Relaxed point defects in HgZnBe2Te4 (I-4)

Each is one defect in a periodic cell, named by the atoms that it adds and removes. Nearby atoms may have rearranged, and its site needn't be the most stable one. Unless it was free, the lattice is the bulk crystal's, which may come from another functional.

Hg in place of one Te atom (Be12Hg7Te23Zn6, charge -3, atomic moments summing to 0.5 μB), relaxed in r2SCAN:
48
Lattice="3.0133 -9.04 -5.8995 3.0133 9.04 -5.8995 9.04 -3.0133 5.8995" pbc="T T T"
Zn 6.316 2.434 -9.059
Zn 5.969 -2.97 -8.941
Be 9.108 -0.033 -8.707
Te 4.592 -4.744 -7.527
Te 7.465 -1.328 -7.441
Te 4.544 1.187 -7.393
Be 6.077 -6.057 -6.116
Hg 2.998 -3.115 -5.851
Be 6.017 -0.06 -5.913
Hg 9.009 -3.013 -5.764
Hg 3.077 -8.282 -5.375
Te 13.294 -4.574 -4.458
Te 7.237 -4.66 -4.401
Te 4.742 -1.459 -4.359
Te 7.356 1.4 -4.429
Te 4.762 4.599 -4.412
Hg 5.5 -7.441 -4.347
Te 10.871 -1.433 -4.337
Be 6.088 2.998 -3.06
Zn 8.972 -6.084 -2.971
Zn 9.079 -0.027 -2.977
Be 5.991 -3.056 -2.949
Be 12.048 -3.122 -2.939
Zn 2.954 -0.067 -2.913
Te 10.392 -10.261 -1.656
Te 4.514 1.737 -1.694
Te 4.373 -4.299 -1.607
Te 7.591 -1.751 -1.562
Te 10.479 1.737 -1.555
Te 7.582 4.307 -1.578
Te 10.443 -4.362 -1.54
Te 7.652 -7.801 -1.433
Te 1.466 -1.629 -1.424
Hg 6.014 -5.957 -0.13
Be 2.991 -2.981 -0.087
Be 9.009 3.034 -0.055
Be 9.141 -9.003 0.038
Be 9.016 -3.047 -0.029
Hg 5.94 -0.01 0.008
Hg 12.043 -0.04 0
Te 7.792 -4.476 1.524
Te 4.261 -1.629 1.54
Te 10.265 -1.608 1.526
Te 7.734 1.596 1.46
Te 10.399 -7.683 1.653
Zn 6.033 -3.031 2.897
Be 8.977 0.013 2.895
Be 9.131 -6.019 2.966

Zn in place of one Te atom (Be12Hg6Te23Zn7, charge -2), relaxed in r2SCAN:
48
Lattice="3.0133 -9.04 -5.8995 3.0133 9.04 -5.8995 9.04 -3.0133 5.8995" pbc="T T T"
Zn 5.939 -2.988 -8.911
Zn 6.772 1.056 -8.898
Be 8.921 0.116 -8.598
Te 4.562 -4.724 -7.46
Te 4.592 1.179 -7.434
Te 7.453 -1.429 -7.307
Be 6.116 -6.012 -6.074
Be 5.971 -0.08 -5.859
Hg 3.05 3.096 -5.935
Hg 9.122 -3.104 -5.67
Hg 3.172 -8.459 -5.527
Zn 5.462 -7.497 -4.609
Te 7.228 -4.617 -4.352
Te 13.264 -4.579 -4.432
Te 7.324 1.441 -4.44
Te 4.774 4.671 -4.416
Te 4.695 -1.443 -4.322
Te 10.84 -1.395 -4.313
Be 6.076 3.051 -3.071
Zn 9.026 0.02 -2.979
Zn 8.961 -6.039 -2.938
Be 12.027 -3.111 -2.925
Be 5.951 -3.008 -2.895
Zn 2.94 0.001 -2.937
Te 4.508 1.8 -1.702
Te 10.417 -10.223 -1.571
Te 4.315 -4.272 -1.64
Te 10.445 1.776 -1.57
Te 7.594 4.358 -1.595
Te 10.417 -4.32 -1.509
Te 7.568 -1.696 -1.549
Te 1.43 -1.577 -1.474
Te 7.575 -7.712 -1.417
Hg 5.949 -5.832 -0.092
Be 2.978 -2.907 -0.119
Be 9.081 -8.924 0.047
Be 8.997 -2.982 -0.022
Hg 5.953 0.055 -0.029
Be 8.991 3.041 -0.036
Hg 11.954 -6.117 0.115
Te 7.699 -4.337 1.545
Te 10.307 -1.527 1.479
Te 4.106 -1.397 1.526
Te 7.703 1.619 1.495
Te 10.305 -7.635 1.695
Be 9.034 -5.945 2.909
Zn 5.946 -2.843 2.907
Be 8.993 0.049 2.917

Zn in place of one Te atom (Be12Hg6Te23Zn7, charge -4), relaxed in r2SCAN:
48
Lattice="3.0133 -9.04 -5.8995 3.0133 9.04 -5.8995 9.04 -3.0133 5.8995" pbc="T T T"
Zn 5.941 -2.974 -8.928
Te 4.564 -4.738 -7.481
Te 7.47 -1.29 -7.499
Te 4.631 1.278 -7.524
Be 5.942 -6.076 -5.964
Be 6.013 -0.012 -5.987
Hg 8.898 -3.005 -5.757
Hg 3.403 -8.541 -5.3
Te 7.178 -4.689 -4.351
Te 13.244 -4.582 -4.443
Te 4.747 -1.415 -4.395
Te 7.315 1.424 -4.427
Te 4.722 4.581 -4.394
Zn 5.434 -7.43 -4.27
Te 10.825 -1.417 -4.346
Zn 3.462 -6.339 -3.45
Be 6.09 -9.054 -2.965
Zn 9.063 0.013 -2.981
Be 6.029 2.994 -3.014
Zn 8.957 -6.077 -2.929
Be 12.05 -3.063 -2.944
Be 5.978 -3.015 -2.932
Zn 2.952 -0.058 -2.913
Zn 9.053 6.014 -2.929
Te 4.373 -4.236 -1.573
Te 7.583 -1.714 -1.556
Te 4.434 1.748 -1.608
Te 10.462 -10.345 -1.525
Te 7.632 -7.843 -1.479
Te 10.432 -4.314 -1.536
Te 1.496 -1.711 -1.495
Te 10.454 1.747 -1.531
Te 7.543 4.293 -1.538
Hg 6.007 -5.978 -0.167
Hg 12.062 -0.117 -0.056
Be 9.114 -9.019 0.016
Be 2.987 -2.991 -0.047
Be 8.997 -3.024 -0.01
Hg 5.897 -0.015 0.036
Be 8.962 3.012 -0.02
Hg 12.003 -6.09 0.068
Te 7.762 -4.459 1.524
Te 7.699 1.566 1.508
Te 10.329 -7.654 1.611
Te 4.28 -1.667 1.572
Te 10.246 -1.598 1.551
Be 9.078 -6.029 2.932
Be 8.944 -0.013 2.962

Zn in place of one Te atom (Be12Hg6Te23Zn7, charge +1, atomic moments summing to 0.6 μB), loosely relaxed in r2SCAN:
48
Lattice="3.0133 -9.04 -5.8995 3.0133 9.04 -5.8995 9.04 -3.0133 5.8995" pbc="T T T"
Zn 6.013 -2.952 -8.92
Be 9.233 -0.146 -8.648
Zn 5.685 3.229 -8.568
Te 4.54 -4.725 -7.526
Te 7.474 -1.291 -7.433
Te 4.568 1.221 -7.441
Be 6.147 -5.858 -6.222
Hg 9.023 -3.066 -5.873
Be 6.043 -0.013 -5.909
Be 12.071 -0.046 -5.894
Hg 2.991 3.026 -5.849
Hg 9.056 2.97 -5.83
Hg 3.251 -8.61 -5.723
Te 13.407 -4.501 -4.469
Te 7.177 -4.751 -4.37
Te 10.757 -1.458 -4.37
Te 4.752 -1.449 -4.395
Te 7.277 1.416 -4.356
Te 4.75 4.598 -4.37
Zn 5.147 -7.74 -4.276
Zn 9.059 -6.086 -2.983
Be 5.975 -3.054 -3.005
Be 12.047 -3.063 -3.016
Zn 2.943 -0.085 -3.002
Zn 9.013 -0.021 -2.952
Be 6.015 3.005 -2.97
Be 12.036 3.044 -2.935
Zn 9.037 5.992 -2.938
Te 10.462 -10.319 -1.567
Te 10.459 -4.319 -1.593
Te 7.564 -1.786 -1.59
Te 4.428 1.648 -1.584
Te 10.472 1.713 -1.567
Te 7.659 -7.764 -1.483
Te 4.459 -4.338 -1.524
Te 1.522 -1.702 -1.489
Te 7.583 4.262 -1.543
Be 9.015 -3.045 -0.063
Hg 12.054 -5.999 -0.012
Be 2.982 -3.005 -0.027
Hg 6.082 -0.022 0.024
Be 9.088 3.036 -0.039
Te 10.293 -7.573 1.507
Te 7.761 -4.442 1.522
Te 4.3 -1.588 1.524
Te 10.289 -1.615 1.486
Te 7.796 1.599 1.489
Be 9.003 -0.035 2.888

Zn in place of one Te atom (Be12Hg6Te23Zn7, charge -1, atomic moments summing to 0.6 μB), loosely relaxed in r2SCAN:
48
Lattice="3.0133 -9.04 -5.8995 3.0133 9.04 -5.8995 9.04 -3.0133 5.8995" pbc="T T T"
Zn 5.979 -2.991 -8.901
Zn 6.797 1.11 -8.799
Be 8.917 0.062 -8.568
Te 4.538 -4.698 -7.486
Te 4.584 1.197 -7.428
Te 7.443 -1.432 -7.276
Be 6.045 -6.024 -6.142
Hg 3.037 3.14 -5.91
Be 5.955 -0.071 -5.842
Hg 3.237 -8.542 -5.683
Hg 9.08 -3.162 -5.666
Zn 5.415 -7.557 -4.634
Te 13.357 -4.508 -4.432
Te 7.313 1.445 -4.425
Te 4.79 4.682 -4.407
Te 7.151 -4.705 -4.336
Te 4.685 -1.463 -4.336
Te 10.798 -1.426 -4.319
Be 6.079 3.059 -3.054
Zn 2.955 -0.001 -2.962
Zn 9.014 0.018 -2.974
Zn 8.965 -6.061 -2.933
Be 12.029 -3.089 -2.923
Be 5.921 -3.028 -2.891
Te 4.496 1.79 -1.696
Te 4.297 -4.279 -1.619
Te 7.564 -1.716 -1.56
Te 10.446 1.785 -1.579
Te 7.605 4.372 -1.589
Te 10.438 -10.185 -1.542
Te 10.418 -4.326 -1.528
Te 1.46 -1.608 -1.506
Te 7.557 -7.718 -1.414
Hg 5.939 -5.828 -0.067
Be 3.001 -2.894 -0.094
Be 9.046 3.087 -0.052
Be 9.003 -2.983 -0.031
Hg 6.014 0.077 -0.041
Be 9.05 -8.928 0.074
Hg 11.926 -6.117 0.117
Te 7.692 -4.322 1.547
Te 10.317 -1.526 1.469
Te 4.126 -1.349 1.53
Te 7.746 1.663 1.49
Te 10.295 -7.641 1.695
Be 9.009 -5.948 2.891
Zn 5.971 -2.819 2.945
Be 9.005 0.058 2.894

Zn in place of one Te atom (Be12Hg6Te23Zn7, charge -3, atomic moments summing to 0.5 μB), relaxed in r2SCAN:
48
Lattice="3.0133 -9.04 -5.8995 3.0133 9.04 -5.8995 9.04 -3.0133 5.8995" pbc="T T T"
Hg 6.328 0.352 -11.005
Zn 5.948 -2.997 -8.909
Te 4.66 1.271 -7.573
Te 4.549 -4.727 -7.45
Te 7.483 -1.308 -7.496
Be 6.007 -0.016 -5.992
Hg 3.077 2.879 -5.981
Be 5.94 -5.965 -5.872
Hg 8.991 -3 -5.839
Te 13.204 -4.651 -4.403
Te 4.732 -1.393 -4.375
Te 10.811 -1.424 -4.365
Te 7.294 1.425 -4.42
Te 4.713 4.57 -4.398
Te 7.265 -4.602 -4.342
Zn 5.358 -7.438 -4.237
Zn 3.406 -6.122 -3.713
Be 6.114 -9.096 -3.013
Zn 9.049 0.012 -2.987
Be 6.002 2.99 -2.99
Zn 8.985 -6.08 -2.926
Be 12.046 -3.064 -2.947
Be 5.988 -2.998 -2.931
Zn 2.936 -0.04 -2.876
Zn 9.089 6.013 -2.907
Te 4.381 -4.293 -1.626
Te 10.521 -10.389 -1.485
Te 7.628 -7.844 -1.504
Te 10.415 -4.285 -1.542
Te 7.573 -1.694 -1.545
Te 10.474 1.712 -1.526
Te 4.396 1.768 -1.54
Te 7.561 4.268 -1.542
Te 1.484 -1.69 -1.447
Hg 6 -5.999 -0.147
Be 2.99 -3.03 -0.073
Be 9.112 -9.039 -0.022
Hg 12.004 -6.018 0.03
Be 8.991 -3.008 -0.006
Hg 5.891 -0.013 0.045
Be 8.963 2.958 -0.018
Te 7.753 -4.47 1.514
Te 10.284 -1.584 1.53
Te 7.7 1.536 1.521
Te 10.286 -7.594 1.554
Te 4.298 -1.718 1.553
Be 9.061 -6.003 2.97
Be 8.966 -0.035 2.971

Be in place of one Te atom (Be13Hg6Te23Zn6, charge +2), relaxed in r2SCAN:
48
Lattice="3.0133 -9.04 -5.8995 3.0133 9.04 -5.8995 9.04 -3.0133 5.8995" pbc="T T T"
Be 7.974 -0.343 -9.844
Zn 5.875 -3.035 -9.106
Zn 5.667 3.28 -8.569
Be 9.61 -0.548 -8.167
Te 7.416 -1.239 -7.551
Te 4.521 -4.664 -7.516
Te 4.519 1.256 -7.489
Be 6.253 -5.691 -6.305
Be 5.983 0.075 -5.952
Hg 9.136 -3.124 -5.793
Hg 9.006 3.045 -5.836
Hg 3.503 -8.414 -5.377
Te 13.325 -4.474 -4.537
Te 4.722 4.606 -4.452
Te 7.198 -4.639 -4.385
Te 4.734 -1.381 -4.425
Te 10.749 -1.381 -4.372
Te 7.27 1.439 -4.41
Be 5.991 3.033 -3.056
Zn 9.065 -6.017 -3.036
Be 12.005 -3.059 -3.044
Be 5.961 -2.96 -3.023
Zn 2.892 -0.059 -3.018
Zn 8.99 0.029 -2.95
Zn 9.26 5.978 -2.715
Te 4.406 1.738 -1.669
Te 4.452 -4.273 -1.555
Te 10.407 -4.264 -1.596
Te 7.522 -1.713 -1.577
Te 10.437 1.767 -1.59
Te 7.572 4.291 -1.606
Te 7.693 -7.693 -1.46
Te 1.47 -1.636 -1.498
Te 10.633 -10.307 -1.366
Be 2.904 -3.003 -0.119
Be 8.984 -2.971 -0.067
Hg 6.074 0.161 -0.091
Be 9.108 -9.013 0.045
Hg 12.019 -5.922 -0.032
Hg 11.967 0.017 -0.036
Be 9.04 3.039 -0.044
Te 10.285 -7.498 1.522
Te 7.744 -4.389 1.5
Te 10.263 -1.569 1.483
Te 4.181 -1.416 1.495
Te 7.779 1.603 1.513
Be 9.014 -0.019 2.92
Be 9.007 -5.938 2.962

Be in place of one Te atom (Be13Hg6Te23Zn6, charge +4), relaxed in r2SCAN:
48
Lattice="3.0133 -9.04 -5.8995 3.0133 9.04 -5.8995 9.04 -3.0133 5.8995" pbc="T T T"
Zn 5.955 -3.08 -8.926
Zn 5.552 3.28 -8.464
Be 9.224 -0.404 -8.429
Te 4.452 -4.716 -7.448
Te 7.303 -1.338 -7.43
Te 4.503 1.199 -7.407
Be 6.199 -5.732 -6.278
Be 5.961 -0.009 -5.864
Be 5.956 5.952 -5.862
Be 8.994 -6.066 -5.813
Hg 8.981 -2.885 -5.827
Be 11.945 0.007 -5.808
Hg 8.942 2.997 -5.745
Te 7.235 -4.762 -4.378
Te 4.688 4.54 -4.362
Te 13.203 -4.64 -4.304
Te 4.709 -1.462 -4.346
Te 10.722 -1.438 -4.284
Te 7.233 1.375 -4.335
Zn 2.855 -0.147 -3.053
Be 5.981 2.975 -3.013
Be 11.941 -3.054 -2.912
Be 5.888 -2.961 -2.863
Zn 8.971 0.005 -2.912
Be 11.943 3.022 -2.884
Zn 8.998 -6.112 -2.8
Te 10.4 -10.252 -1.455
Te 4.414 -4.339 -1.492
Te 10.378 -4.327 -1.493
Te 1.542 -1.767 -1.478
Te 7.567 -1.797 -1.544
Te 4.459 1.688 -1.521
Te 10.404 1.707 -1.499
Te 7.485 4.251 -1.486
Te 7.493 -7.773 -1.446
Hg 11.678 5.747 -0.242
Be 8.944 -3.065 0.036
Hg 11.973 -0.03 0.024
Be 8.998 2.974 0.003
Hg 11.96 -6.008 0.088
Hg 6.025 -0.233 0.085
Te 10.242 -1.61 1.55
Te 7.641 1.576 1.518
Te 10.178 -7.557 1.572
Te 7.675 -4.454 1.6
Te 4.165 -1.614 1.577
Zn 6.057 -2.882 2.891
Be 9.031 -0.124 3.022

Be in place of one Te atom (Be13Hg6Te23Zn6, charge -2), relaxed in r2SCAN:
48
Lattice="3.0133 -9.04 -5.8995 3.0133 9.04 -5.8995 9.04 -3.0133 5.8995" pbc="T T T"
Zn 5.949 -2.994 -8.91
Be 8.981 0.039 -8.778
Te 4.705 1.281 -7.6
Te 4.442 -4.741 -7.437
Te 7.462 -1.372 -7.421
Be 6.015 -0.036 -5.986
Hg 3.118 2.907 -5.984
Hg 8.84 -3.241 -5.865
Be 12.12 -0.089 -5.871
Be 6.026 6.072 -5.842
Be 4.913 -5.899 -5.36
Te 13.446 -4.519 -4.508
Te 10.746 -1.555 -4.411
Te 4.76 -1.493 -4.442
Te 7.342 1.377 -4.433
Te 4.741 4.578 -4.368
Te 7.004 -4.88 -4.306
Be 4.96 -7.372 -3.788
Zn 3.359 -5.83 -3.345
Be 12.121 -3.092 -3.022
Zn 9.083 -0.056 -2.994
Zn 3.083 -0.023 -3.019
Be 6.086 2.95 -3.033
Zn 8.986 -6.14 -2.942
Be 5.999 -3.067 -2.925
Be 11.997 3.06 -2.903
Zn 9.057 6.1 -2.834
Te 4.47 1.767 -1.687
Te 10.396 -4.276 -1.622
Te 7.578 -1.738 -1.565
Te 7.653 -7.868 -1.457
Te 1.595 -1.685 -1.496
Te 10.47 1.696 -1.52
Te 7.604 4.246 -1.53
Te 10.611 -10.435 -1.382
Te 4.443 -4.239 -1.443
Hg 5.898 0.034 -0.084
Hg 6.084 -6.046 -0.038
Hg 11.897 -5.979 -0.022
Be 9.009 -3.011 -0.025
Hg 1.605 0.778 -0.032
Be 9.066 3.009 0.044
Te 10.309 -1.581 1.501
Te 7.721 1.541 1.496
Te 10.254 -7.576 1.604
Te 7.739 -4.407 1.564
Te 4.285 -1.548 1.617
Be 8.914 -0.046 2.969

Be in place of one Te atom (Be13Hg6Te23Zn6, charge -4), loosely relaxed in r2SCAN:
48
Lattice="3.0133 -9.04 -5.8995 3.0133 9.04 -5.8995 9.04 -3.0133 5.8995" pbc="T T T"
Zn 6.021 -2.792 -8.888
Be 8.999 0.039 -8.792
Te 4.552 -4.68 -7.642
Te 4.61 1.199 -7.389
Te 7.578 -1.401 -7.296
Be 5.778 -6.256 -6.249
Be 6.085 -0.075 -5.938
Hg 3.089 3.007 -5.94
Hg 3.932 -7.805 -5.768
Hg 8.705 -3.347 -4.958
Te 13.445 -4.414 -4.521
Te 4.763 -1.5 -4.398
Te 10.97 -1.347 -4.372
Te 7.342 1.414 -4.375
Te 4.745 4.635 -4.331
Te 6.489 -5.398 -4.142
Be 5.091 -7.332 -3.847
Zn 3.202 -6.34 -3.22
Zn 8.884 -6.045 -3.094
Be 5.856 -3.204 -2.979
Be 12.112 -3.023 -3.001
Zn 2.96 -0.103 -2.995
Zn 9.146 -0.036 -3.033
Be 6.112 3.049 -2.967
Zn 9.047 6.005 -2.895
Te 10.422 -4.338 -1.659
Te 7.571 -1.84 -1.689
Te 4.46 1.688 -1.694
Te 10.562 -10.309 -1.527
Te 10.483 1.756 -1.533
Te 7.55 4.374 -1.473
Te 7.693 -7.832 -1.445
Te 4.306 -4.273 -1.431
Te 1.499 -1.609 -1.41
Hg 6.041 -6.022 -0.098
Hg 12.004 -6.039 -0.053
Be 9.015 -3.055 -0.093
Hg 5.995 -0.109 -0.076
Be 9.069 3.129 -0.032
Be 9.218 -8.951 0.062
Be 2.988 -2.925 0.053
Te 10.272 -1.584 1.45
Te 7.714 1.621 1.402
Te 7.783 -4.447 1.528
Te 10.414 -7.552 1.64
Te 4.302 -1.556 1.625
Be 8.944 0.041 2.844
Be 9.097 -5.972 2.996

Be in place of one Te atom (Be13Hg6Te23Zn6, charge +1, atomic moments summing to 0.6 μB), relaxed in r2SCAN:
48
Lattice="3.0133 -9.04 -5.8995 3.0133 9.04 -5.8995 9.04 -3.0133 5.8995" pbc="T T T"
Zn 5.959 -2.978 -9.012
Zn 5.686 3.251 -8.565
Be 9.333 -0.207 -8.504
Te 4.534 -4.687 -7.524
Te 7.437 -1.312 -7.459
Te 4.552 1.228 -7.461
Be 6.242 -5.727 -6.279
Be 6.025 0.007 -5.926
Hg 9.049 -3.1 -5.846
Hg 9.035 3.026 -5.84
Hg 3.321 -8.41 -5.561
Te 13.357 -4.497 -4.509
Te 7.201 -4.693 -4.357
Te 4.735 -1.404 -4.384
Te 10.757 -1.429 -4.385
Te 7.288 1.424 -4.386
Te 4.749 4.604 -4.405
Be 4.875 -8.669 -3.997
Zn 9.08 -6.052 -2.996
Be 12.033 -3.066 -3.037
Be 5.977 -3.004 -3.006
Zn 2.915 -0.044 -2.967
Zn 9.026 -0.003 -2.961
Be 6.022 3.017 -3.007
Te 10.449 -4.287 -1.586
Te 7.561 -1.746 -1.579
Te 4.443 1.707 -1.613
Te 10.463 1.74 -1.575
Te 7.585 4.29 -1.576
Te 10.529 -10.315 -1.49
Te 7.679 -7.706 -1.464
Te 4.451 -4.288 -1.535
Te 1.488 -1.651 -1.473
Be 2.953 -2.976 -0.053
Be 9.011 -3.009 -0.056
Be 9.072 -9.047 0.012
Hg 12.045 -5.966 -0.01
Hg 6.049 0.028 0.003
Hg 12.018 0.017 0.001
Be 9.061 3.04 -0.044
Te 10.287 -7.544 1.518
Te 7.764 -4.41 1.525
Te 4.28 -1.56 1.53
Te 10.285 -1.582 1.491
Te 7.787 1.6 1.488
Be 9.007 -0.014 2.898
Be 9.032 -5.963 2.974
Zn 6.07 -3.009 2.996

Be in place of one Te atom (Be13Hg6Te23Zn6, charge +3, atomic moments summing to 0.5 μB), relaxed in r2SCAN:
48
Lattice="3.0133 -9.04 -5.8995 3.0133 9.04 -5.8995 9.04 -3.0133 5.8995" pbc="T T T"
Zn 5.95 -3.093 -8.893
Be 9.24 -0.417 -8.427
Zn 5.547 3.29 -8.448
Te 4.46 -4.754 -7.432
Te 7.291 -1.303 -7.445
Te 4.495 1.204 -7.396
Be 6.237 -5.725 -6.261
Be 9 -6.078 -5.801
Hg 8.96 -2.896 -5.839
Be 5.953 -0.01 -5.85
Be 11.962 0.005 -5.812
Hg 8.947 2.995 -5.752
Be 5.948 5.966 -5.847
Te 4.683 4.539 -4.355
Te 7.203 -4.712 -4.347
Te 13.209 -4.647 -4.293
Te 4.7 -1.452 -4.328
Te 10.727 -1.431 -4.288
Te 7.239 1.374 -4.33
Zn 2.881 -0.077 -3.025
Be 5.984 2.975 -3.002
Zn 8.985 -6.109 -2.863
Be 11.934 -3.051 -2.913
Be 5.899 -2.99 -2.912
Zn 8.972 -0.015 -2.899
Be 11.956 3.024 -2.895
Te 7.554 -1.822 -1.555
Te 10.399 -10.266 -1.467
Te 4.408 -4.327 -1.478
Te 10.376 -4.339 -1.503
Te 1.547 -1.755 -1.486
Te 4.443 1.681 -1.539
Te 10.404 1.715 -1.502
Te 7.498 4.261 -1.486
Te 7.504 -7.77 -1.448
Hg 11.677 5.742 -0.249
Be 8.947 -3.07 0.016
Hg 6.026 -0.205 0.045
Hg 11.947 -0.034 0.034
Be 8.991 2.967 0.018
Hg 11.994 -5.989 0.06
Te 10.216 -1.619 1.547
Te 7.667 1.549 1.541
Te 10.199 -7.55 1.561
Te 7.682 -4.449 1.595
Te 4.184 -1.619 1.582
Zn 6.015 -2.946 2.94
Be 9.01 -0.114 2.987

Be in place of one Te atom (Be13Hg6Te23Zn6, charge -1, atomic moments summing to 0.6 μB), loosely relaxed in r2SCAN:
48
Lattice="3.0133 -9.04 -5.8995 3.0133 9.04 -5.8995 9.04 -3.0133 5.8995" pbc="T T T"
Zn 5.922 -3.039 -8.887
Be 9.075 -0.137 -8.742
Te 4.697 1.305 -7.597
Te 4.44 -4.795 -7.38
Te 7.444 -1.372 -7.434
Be 6.02 -0.01 -5.988
Hg 3.092 2.929 -5.969
Hg 8.925 -3.215 -5.863
Be 12.096 -0.087 -5.9
Be 6.006 6.066 -5.858
Be 4.969 -5.928 -5.284
Te 13.466 -4.529 -4.496
Te 4.759 -1.473 -4.465
Te 10.745 -1.522 -4.407
Te 7.331 1.383 -4.427
Te 4.732 4.582 -4.36
Te 7.031 -4.801 -4.327
Be 4.863 -7.429 -3.736
Zn 3.289 -5.872 -3.258
Zn 9 -6.089 -2.989
Be 12.13 -3.091 -3.039
Zn 3.088 -0.017 -3.037
Zn 9.069 -0.034 -2.977
Be 6.061 2.951 -3.025
Be 5.993 -3.026 -2.934
Be 11.994 3.054 -2.92
Zn 9.089 6.068 -2.846
Te 4.442 1.767 -1.664
Te 10.411 -4.267 -1.629
Te 7.577 -1.726 -1.566
Te 7.6 -7.808 -1.523
Te 4.429 -4.22 -1.465
Te 1.596 -1.684 -1.52
Te 10.475 1.707 -1.527
Te 7.609 4.242 -1.543
Te 10.604 -10.442 -1.377
Hg 5.952 0.081 -0.105
Hg 6.029 -6.012 -0.02
Hg 11.908 -5.971 -0.038
Be 9.015 -3.001 -0.038
Hg 1.595 0.702 0.019
Be 9.08 3.014 0.045
Te 7.747 -4.42 1.533
Te 10.306 -1.582 1.501
Te 7.745 1.552 1.511
Te 10.252 -7.58 1.567
Te 4.319 -1.564 1.57
Be 8.923 -0.059 2.978

One interstitial Zn atom (Be24Hg12Te48Zn13, charge +2), relaxed in r2SCAN:
97
Lattice="-9.04 -9.04 -5.8995 9.04 -9.04 -5.8995 6.0266 -6.0266 11.799" pbc="T T T"
Te 1.728 -16.513 -10.281
Zn -0.01 -15.097 -8.873
Te 1.421 -19.374 -7.464
Te -4.618 -13.328 -7.438
Te 1.374 -13.3 -7.449
Hg 2.99 -15.063 -6.105
Be 6.063 -11.993 -6.001
Be -0.039 -12.05 -5.873
Hg -3.024 -9.051 -5.888
Te 4.734 -19.551 -4.388
Te -1.306 -13.497 -4.36
Te -4.77 -10.63 -4.372
Te 1.246 -10.597 -4.381
Te 7.284 -10.634 -4.382
Te -1.287 -7.455 -4.371
Te 4.734 -7.468 -4.359
Te 1.214 -16.711 -4.331
Te 4.785 -13.432 -4.331
Zn 3.012 -15.079 -3.227
Zn -3.061 -12.077 -2.953
Zn 9.028 -12.068 -2.978
Be -6.052 -9.056 -2.973
Be -0.011 -9.017 -2.952
Be 6.018 -9.044 -2.971
Zn -3.024 -6.008 -2.983
Zn 2.992 -6.037 -2.95
Zn 3.019 -18.225 -2.906
Be -0.105 -15.07 -2.914
Be 6.099 -15.078 -2.917
Zn 2.975 -11.918 -2.915
Te -1.623 -10.298 -1.57
Te -4.438 -7.792 -1.561
Te 7.588 -7.764 -1.55
Te -1.586 -4.301 -1.552
Te 4.424 -22.377 -1.532
Te -1.624 -16.368 -1.524
Te 4.493 -16.404 -1.463
Te 7.622 -13.786 -1.52
Te 1.513 -13.744 -1.474
Te 4.465 -10.286 -1.506
Te 1.561 -7.771 -1.534
Be 8.979 -9.117 -0.099
Be 9.052 -15.066 -0.005
Hg 6.017 -12.067 0.008
Hg 12.014 -12.087 -0.022
Be -3.034 -9.05 0.007
Be 3.002 -9.017 -0.007
Hg 0.007 -6.021 -0.01
Hg 5.987 -6.03 -0.009
Be 2.992 -3.022 -0.002
Be 2.999 -15.072 0.052
Hg 6.22 -18.332 0.218
Hg -0.221 -11.832 0.238
Te 1.726 -16.512 1.546
Te 7.768 -16.472 1.545
Te -1.774 -13.687 1.549
Te 4.281 -13.637 1.549
Te 10.299 -13.64 1.546
Te 7.758 -10.471 1.525
Te -1.749 -7.617 1.526
Te 4.269 -7.611 1.537
Te 1.73 -4.456 1.531
Te 4.231 -19.69 1.558
Te 1.758 -10.45 1.556
Be 9.036 -18.082 2.943
Zn 12.048 -15.069 2.941
Be -3.05 -12.086 2.948
Be 9.018 -12.063 2.943
Zn 5.996 -9.061 2.938
Be 2.996 -6.034 2.948
Be 2.993 -18.073 2.975
Zn 0.001 -15.087 2.969
Zn 6.008 -15.059 2.972
Be 3.002 -12.073 2.966
Zn 0 -9.011 2.965
Te 10.595 -16.8 4.344
Te -1.415 -10.823 4.314
Te 4.582 -16.808 4.371
Te 1.425 -13.346 4.366
Te 7.441 -13.323 4.362
Te 4.581 -10.796 4.357
Te 10.576 -10.815 4.398
Te 1.429 -7.304 4.374
Te 4.572 -4.766 4.361
Hg 9.029 -15.048 5.886
Be -0.001 -12.076 5.889
Be 6.012 -12.052 5.898
Be 12.03 -12.087 5.898
Hg 3.008 -9.059 5.894
Hg 9.011 -9.04 5.926
Be 5.986 -6.048 5.886
Te 1.246 -10.625 7.426
Te 7.28 -10.631 7.44
Te 4.735 -7.47 7.434
Be 6.018 -9.043 8.842
Te 7.596 -7.78 10.257
Hg 6.017 -6.042 11.775
